Relaxed structures: RbAuSeS2

Films of RbAuSeS2 with (100) faces were cut to different thicknesses. Each has the bulk's composition, and bare surfaces. Indices refer to the conventional cell of the ordered crystal (C2/c). The in-plane lattice was held at the bulk's, and all atoms relaxed.

RbAuSeS2 (C2/c), relaxed in HSE06:
{"group": "C2/c", "cell": {"a": 6.553, "b": 13.073, "c": 7.592, "beta": 102.44}, "sites": [["Au", "4e", 0, 0.4134, 0.25], ["Rb", "4e", 0, 0.1349, 0.25], ["S", "8f", 0.241, 0.0912, 0.9098], ["Se", "4e", 0, 0.1943, 0.75]]}

The (100) surface of RbAuSeS2 (C2/c), 9.1 Å film, relaxed in HSE06 (doubtful: the cells may differ in a second way, such as a distortion that only some of them made, so their differences needn't come from the stated change):
30
Lattice="13.0906 0 0 0 7.5852 0 0 0 21.9179" pbc="T T F"
Se 8.18 0.542 7.31
Se 4.911 4.335 7.31
S 2.784 3.739 7.434
S 10.307 7.532 7.434
Rb 4.412 0.787 8.091
Au 11.297 1.885 8.142
Rb 8.679 4.58 8.091
Au 1.794 5.678 8.142
S 1.134 0.041 9.156
S 11.957 3.833 9.156
S 7.57 1.426 9.255
S 5.52 5.219 9.255
Rb 1.855 3.671 10.959
Au 5.533 3.671 10.959
Se 10.653 3.671 10.959
Se 2.438 7.464 10.959
Au 7.558 7.464 10.959
Rb 11.236 7.464 10.959
S 5.52 2.123 12.663
S 7.57 5.916 12.663
S 11.957 3.509 12.762
S 1.134 7.301 12.762
Au 1.794 1.664 13.776
Rb 8.679 2.762 13.827
Au 11.297 5.457 13.776
Rb 4.412 6.555 13.827
S 2.784 3.603 14.484
S 10.307 7.395 14.484
Se 4.911 3.007 14.608
Se 8.18 6.8 14.608

The (100) surface of RbAuSeS2 (C2/c), 9.1 Å film, relaxed in PBEsol (doubtful: the cells may differ in a second way, such as a distortion that only some of them made, so their differences needn't come from the stated change):
30
Lattice="12.3791 0 0 0 7.1789 0 0 0 21.9179" pbc="T T F"
Se 7.738 0.697 7.36
Se 4.641 4.286 7.36
S 9.857 0.012 7.458
S 2.522 3.602 7.458
Rb 4.1 0.725 7.947
Rb 8.279 4.315 7.947
Au 10.907 1.907 8.146
Au 1.472 5.497 8.146
S 0.918 0.282 9.17
S 11.461 3.871 9.17
S 7.064 1.518 9.348
S 5.315 5.108 9.348
Rb 1.921 3.474 10.959
Au 5.417 3.474 10.959
Se 10.125 3.474 10.959
Se 2.254 7.064 10.959
Au 6.962 7.064 10.959
Rb 10.459 7.064 10.959
S 5.315 1.841 12.57
S 7.064 5.43 12.57
S 11.461 3.077 12.748
S 0.918 6.667 12.748
Au 1.472 1.452 13.772
Au 10.907 5.041 13.772
Rb 8.279 2.634 13.971
Rb 4.1 6.223 13.971
S 2.522 3.347 14.46
S 9.857 6.936 14.46
Se 4.641 2.662 14.558
Se 7.738 6.252 14.558

The (100) surface of RbAuSeS2 (C2/c), 9.1 Å film, relaxed in r2SCAN (doubtful: the cells may differ in a second way, such as a distortion that only some of them made, so their differences needn't come from the stated change):
30
Lattice="12.6838 0 0 0 7.3606 0 0 0 21.9179" pbc="T T F"
Se 7.924 0.632 7.316
Se 4.76 4.313 7.316
S 2.629 3.667 7.413
S 10.054 7.348 7.413
Rb 4.242 0.738 7.984
Rb 8.442 4.418 7.984
Au 11.067 1.911 8.119
Au 1.617 5.591 8.119
S 1.014 0.181 9.157
S 11.669 3.861 9.157
S 7.31 1.474 9.299
S 5.374 5.154 9.299
Rb 1.893 3.562 10.959
Au 5.423 3.562 10.959
Se 10.349 3.562 10.959
Se 2.334 7.243 10.959
Au 7.26 7.243 10.959
Rb 10.791 7.243 10.959
S 5.374 1.97 12.619
S 7.31 5.651 12.619
S 11.669 3.263 12.761
S 1.014 6.943 12.761
Au 1.617 1.534 13.799
Au 11.067 5.214 13.799
Rb 8.442 2.707 13.934
Rb 4.242 6.387 13.934
S 2.629 3.457 14.505
S 10.054 7.137 14.505
Se 4.76 2.812 14.602
Se 7.924 6.492 14.602
